Relaxed surfaces of RuB4 (P42/nmc)

Miller indices refer to the conventional cell with roughly a = 3.8 Å, c = 5.4 Å. A slab's termination, or an adsorbate's site, needn't be the most stable one. Unless it was free, the lattice is the bulk crystal's, which may come from another functional.

A (001) slab (48 B and 12 Ru atoms), relaxed in r2SCAN:
60
Lattice="3.8067 0 0 0 7.6135 0 0 0 29.1756" pbc="T T F"
B 1.906 1.079 7.181
B 1.906 2.728 7.181
B 1.906 4.407 7.448
B 1.906 7.013 7.447
Ru 0.003 0.042 7.923
Ru 0.003 3.765 7.924
B 1.011 5.71 8.191
B 2.802 5.71 8.191
B 0.972 1.903 8.534
B 2.84 1.903 8.534
B 0.93 0.03 9.901
B 2.882 0.03 9.901
B 0.93 3.777 9.901
B 2.882 3.777 9.901
Ru 1.906 5.711 10.488
Ru 1.906 1.903 10.569
B 0.003 4.723 11.134
B 0.003 6.699 11.136
B 0.003 0.918 11.201
B 0.003 2.888 11.199
B 1.906 0.981 12.586
B 1.906 2.826 12.583
B 1.906 4.801 12.553
B 1.906 6.622 12.556
Ru 0.003 3.814 13.214
Ru 0.003 7.607 13.219
B 0.989 1.904 13.873
B 2.823 1.904 13.873
B 0.99 5.711 13.854
B 2.822 5.711 13.854
B 0.919 0 15.272
B 2.893 0 15.272
B 0.92 3.807 15.253
B 2.892 3.807 15.253
Ru 1.906 1.897 15.912
Ru 1.906 5.718 15.907
B 0.003 2.885 16.543
B 0.003 4.73 16.539
B 0.003 0.911 16.572
B 0.003 6.703 16.569
B 1.906 2.823 17.927
B 1.906 4.794 17.925
B 1.906 0.989 17.991
B 1.906 6.626 17.99
Ru 0.003 0 18.638
Ru 0.003 3.808 18.557
B 0.979 1.935 19.225
B 2.833 1.935 19.225
B 0.979 5.681 19.225
B 2.833 5.681 19.225
B 0.937 3.809 20.592
B 2.875 3.809 20.592
B 0.898 0.001 20.935
B 2.914 0.001 20.935
Ru 1.906 1.946 21.202
Ru 1.906 5.67 21.202
B 0.003 1.304 21.678
B 0.003 6.312 21.679
B 0.003 2.983 21.945
B 0.003 4.632 21.945

A (111) slab (40 B and 10 Ru atoms), relaxed in r2SCAN:
50
Lattice="5.3835 0 0 2.6918 6.0198 0 0 0 25.9238" pbc="T T F"
B 1.977 2.043 7.578
B 3.542 5.219 7.564
Ru 5.495 1.112 7.707
B 2.138 0.323 7.894
B 6.143 3.202 7.872
B 3.416 1.479 8.336
B 4.928 4.475 8.283
Ru 2.736 3.697 8.732
B 4.735 2.739 8.992
B 7.477 5.713 9.145
B 6.081 3.915 9.57
B 0.716 0.838 9.772
Ru 5.443 6.008 9.995
B 3.382 2.139 10.208
B 3.373 5.14 10.327
B 2.072 3.307 10.834
B 4.779 0.265 10.87
Ru 5.399 2.421 11.143
B 2.049 1.57 11.375
B 4.746 4.522 11.505
B 3.353 2.699 11.987
B 6.064 5.674 12.1
Ru 2.702 4.802 12.392
B 0.638 0.921 12.684
B 6.029 3.939 12.673
B 4.746 5.102 13.24
B 4.738 2.084 13.251
Ru 2.682 1.221 13.531
B 4.703 0.348 13.824
B 2.031 3.323 13.937
B 6.021 1.5 14.419
B 3.335 4.452 14.549
Ru 5.368 3.601 14.781
B 3.311 2.715 15.09
B 5.988 5.757 15.053
B 2.011 0.882 15.597
B 2.002 3.884 15.715
Ru 5.325 0.014 15.929
B 4.667 5.184 16.151
B 4.686 2.107 16.354
B 3.29 0.309 16.778
B 6.032 3.284 16.932
Ru 2.647 2.326 17.192
B 5.839 1.547 17.641
B 7.351 4.543 17.588
B 3.246 5.699 18.029
B 4.624 2.821 18.052
Ru 5.272 4.91 18.217
B 3.406 3.979 18.345
B 1.842 0.804 18.36

A (210) slab (96 B and 24 Ru atoms), relaxed in r2SCAN:
120
Lattice="5.3844 0 0 0 17.0242 0 0 0 24.6345" pbc="T T F"
B 3.544 0.235 7.376
B 5.364 14.621 7.479
B 4.159 15.708 7.463
Ru 1.974 15.746 7.637
B 0.214 6.288 7.697
B 2.035 0.778 7.797
B 4.566 5.045 8.036
Ru 5.328 1.384 8.065
B 4.454 3.293 8.106
B 0.634 7.846 8.078
Ru 0.059 10.104 8.114
B 3.613 11.143 8.053
B 1.927 8.86 8.247
B 3.397 9.505 8.245
B 4.688 12.412 8.188
B 3.344 1.832 8.295
B 0.699 13.543 8.486
B 2.092 10.645 8.593
B 1.794 2.093 8.81
B 0.928 5.115 8.757
Ru 2.736 4.044 9.02
Ru 2.702 12.823 8.998
B 3.32 14.9 8.994
B 0.633 3.333 9.212
B 0.689 11.89 9.209
B 1.738 7.642 9.532
B 4.554 8.831 9.615
B 1.946 16.173 9.615
Ru 5.361 15.327 9.743
B 4.685 0.418 9.812
B 4.794 4.502 9.759
Ru 5.185 6.711 9.809
B 4.725 13.196 9.781
B 2.046 5.96 10.039
B 0.668 1.698 10.202
B 0.515 10.185 10.2
B 2.042 14.497 10.274
B 3.174 7.23 10.502
Ru 2.709 0.88 10.633
Ru 2.56 9.379 10.582
B 3.346 15.74 10.614
B 3.274 11.508 10.731
B 3.399 2.985 10.771
B 0.658 0.034 10.963
B 0.491 8.51 10.96
B 2.068 4.23 11.095
B 1.984 12.748 11.107
B 4.762 1.292 11.395
B 4.62 9.76 11.364
Ru 0.041 3.381 11.525
Ru 5.315 11.92 11.489
B 4.694 14.065 11.489
B 4.675 5.461 11.558
B 2.08 2.592 11.918
B 0.579 6.769 11.901
B 1.955 11.084 11.892
B 0.639 15.286 11.898
B 3.365 3.855 12.319
Ru 2.652 5.955 12.288
B 3.265 8.122 12.273
Ru 2.652 14.474 12.346
B 3.365 16.574 12.315
B 3.265 12.307 12.362
B 2.08 0.813 12.716
B 0.639 5.143 12.737
B 1.955 9.345 12.742
B 0.579 13.66 12.733
Ru 0.041 0.024 13.11
B 4.694 6.364 13.146
Ru 5.315 8.509 13.146
B 4.675 14.968 13.076
B 4.762 2.113 13.24
B 4.62 10.669 13.271
B 1.984 7.681 13.527
B 2.068 16.199 13.539
B 0.658 3.371 13.671
B 0.491 11.919 13.674
B 3.399 0.419 13.864
B 3.274 8.921 13.903
Ru 2.709 2.524 14.001
B 3.346 4.689 14.021
Ru 2.56 11.05 14.053
B 3.174 13.199 14.133
B 0.668 1.707 14.433
B 2.042 5.932 14.36
B 0.515 10.244 14.435
B 2.046 14.469 14.596
B 4.685 2.987 14.823
Ru 5.185 13.718 14.825
Ru 5.361 5.102 14.891
B 4.725 7.233 14.853
B 4.794 15.927 14.876
B 1.946 4.257 15.02
B 4.554 11.598 15.019
B 1.738 12.787 15.102
B 0.633 0.071 15.423
B 0.689 8.539 15.426
B 3.32 5.529 15.64
Ru 2.702 7.606 15.637
Ru 2.736 16.385 15.615
B 1.794 1.311 15.825
B 0.928 15.314 15.878
B 2.092 9.784 16.042
B 0.699 6.886 16.148
B 3.344 1.573 16.34
B 4.688 8.017 16.447
B 3.397 10.924 16.39
B 1.927 11.569 16.387
B 4.454 0.112 16.528
Ru 0.059 10.325 16.521
Ru 5.328 2.021 16.569
B 3.613 9.286 16.582
B 0.634 12.583 16.556
B 4.566 15.384 16.599
B 2.035 2.627 16.838
B 0.214 14.141 16.937
Ru 1.974 4.683 16.997
B 4.159 4.721 17.171
B 5.364 5.808 17.155
B 3.544 3.17 17.259

A (210) slab (96 B and 24 Ru atoms), relaxed in r2SCAN:
120
Lattice="5.3844 0 0 0 17.0242 0 0 0 24.6345" pbc="T T F"
B 3.537 0.209 7.379
B 5.258 14.47 7.507
B 4.155 15.673 7.496
Ru 1.963 15.727 7.631
B 0.223 6.298 7.69
B 2.024 0.757 7.811
B 4.598 5.025 8.018
B 3.631 11.194 8.046
Ru 5.319 1.357 8.056
B 4.454 3.272 8.079
B 0.655 7.858 8.068
Ru 0.07 10.123 8.087
B 4.69 12.513 8.139
B 3.33 1.836 8.294
B 1.936 8.894 8.251
B 3.412 9.549 8.253
B 0.729 13.558 8.537
B 2.108 10.675 8.628
B 1.786 2.082 8.821
B 0.938 5.12 8.767
Ru 2.739 4.039 9
Ru 2.7 12.835 9.031
B 3.294 14.903 9.018
B 0.622 3.328 9.198
B 0.663 11.904 9.224
B 1.752 7.65 9.52
B 4.568 8.843 9.596
B 1.939 16.166 9.613
B 4.796 4.508 9.75
B 4.676 0.412 9.817
Ru 5.197 6.722 9.797
B 4.73 13.165 9.806
Ru 5.349 15.323 9.759
B 2.06 5.957 10.021
B 0.665 1.689 10.207
B 0.529 10.201 10.181
B 2.033 14.496 10.302
B 3.183 7.233 10.479
Ru 2.699 0.876 10.64
Ru 2.572 9.385 10.573
B 3.338 15.742 10.629
B 3.282 11.513 10.737
B 3.386 2.979 10.759
B 0.503 8.522 10.945
B 0.649 0.028 10.974
B 2.065 4.227 11.081
B 1.993 12.749 11.134
B 4.633 9.762 11.349
B 4.755 1.289 11.399
Ru 0.032 3.38 11.51
B 4.679 5.468 11.542
Ru 5.323 11.914 11.505
B 4.693 14.059 11.503
B 2.069 2.591 11.911
B 0.586 6.772 11.889
B 1.969 11.083 11.902
B 0.636 15.284 11.911
B 3.358 3.85 12.308
Ru 2.654 5.953 12.269
B 3.275 8.122 12.257
B 3.358 16.579 12.327
B 3.275 12.307 12.377
Ru 2.654 14.476 12.366
B 2.069 0.814 12.723
B 0.636 5.145 12.723
B 1.969 9.346 12.732
B 0.586 13.657 12.745
Ru 0.032 0.025 13.124
B 4.693 6.37 13.132
Ru 5.323 8.515 13.13
B 4.679 14.961 13.092
B 4.755 2.116 13.235
B 4.633 10.667 13.285
B 1.993 7.68 13.501
B 2.065 16.202 13.553
B 0.649 3.377 13.66
B 0.503 11.907 13.69
B 3.386 0.426 13.875
B 3.282 8.916 13.897
Ru 2.699 2.529 13.995
B 3.338 4.687 14.006
Ru 2.572 11.044 14.062
B 3.183 13.197 14.155
B 2.033 5.933 14.332
B 0.665 1.715 14.428
B 0.529 10.228 14.454
B 2.06 14.472 14.614
B 4.676 2.993 14.817
B 4.73 7.264 14.829
Ru 5.197 13.707 14.837
Ru 5.349 5.106 14.876
B 4.796 15.921 14.885
B 1.939 4.263 15.022
B 4.568 11.586 15.039
B 1.752 12.779 15.114
B 0.622 0.077 15.437
B 0.663 8.525 15.41
B 3.294 5.526 15.616
Ru 2.7 7.594 15.604
Ru 2.739 16.39 15.634
B 1.786 1.323 15.814
B 0.938 15.309 15.867
B 2.108 9.754 16.007
B 0.729 6.871 16.098
B 3.33 1.569 16.34
B 3.412 10.88 16.381
B 1.936 11.535 16.383
B 4.69 7.916 16.495
Ru 0.07 10.306 16.547
B 4.454 0.133 16.555
Ru 5.319 2.047 16.578
B 3.631 9.235 16.589
B 0.655 12.571 16.567
B 4.598 15.404 16.616
B 2.024 2.648 16.823
B 0.223 14.131 16.945
Ru 1.963 4.702 17.004
B 4.155 4.756 17.139
B 5.258 5.959 17.128
B 3.537 3.196 17.255

A (110) slab (32 B and 8 Ru atoms), relaxed in r2SCAN with the first 14 atoms held:
40
Lattice="5.3844 0 0 0 5.3835 0 0 0 25.187" pbc="T T F"
B 3.339 0.648 11.198
B 0.647 2.044 11.198
B 4.737 3.34 11.198
B 2.045 4.735 11.198
B 0.647 0.648 12.594
B 3.339 2.044 12.594
B 2.045 3.34 12.594
B 4.737 4.735 12.594
Ru 2.692 0 13.242
Ru 0 2.692 13.242
B 4.737 0.648 13.89
B 2.045 2.044 13.89
B 3.339 3.34 13.89
B 0.647 4.735 13.89
B 1.013 0.946 7.681
B 3.705 1.746 7.681
Ru 0.096 2.775 7.956
Ru 2.788 5.3 7.956
B 4.876 0.659 8.429
B 2.184 2.033 8.429
B 3.374 3.244 8.492
B 0.682 4.831 8.492
B 2.065 0.629 9.906
B 4.758 2.063 9.906
B 0.691 3.434 9.936
B 3.383 4.641 9.936
Ru 5.383 0.02 10.596
Ru 2.691 2.671 10.596
B 0.641 3.287 15.205
B 3.333 4.788 15.205
B 2.052 0.646 15.316
B 4.744 2.046 15.316
Ru 2.717 2.693 15.927
Ru 0.024 5.383 15.927
B 3.308 0.669 16.525
B 0.615 2.023 16.525
B 4.719 3.254 16.804
B 2.026 4.821 16.804
B 0.992 3.58 17.021
B 3.684 4.496 17.021
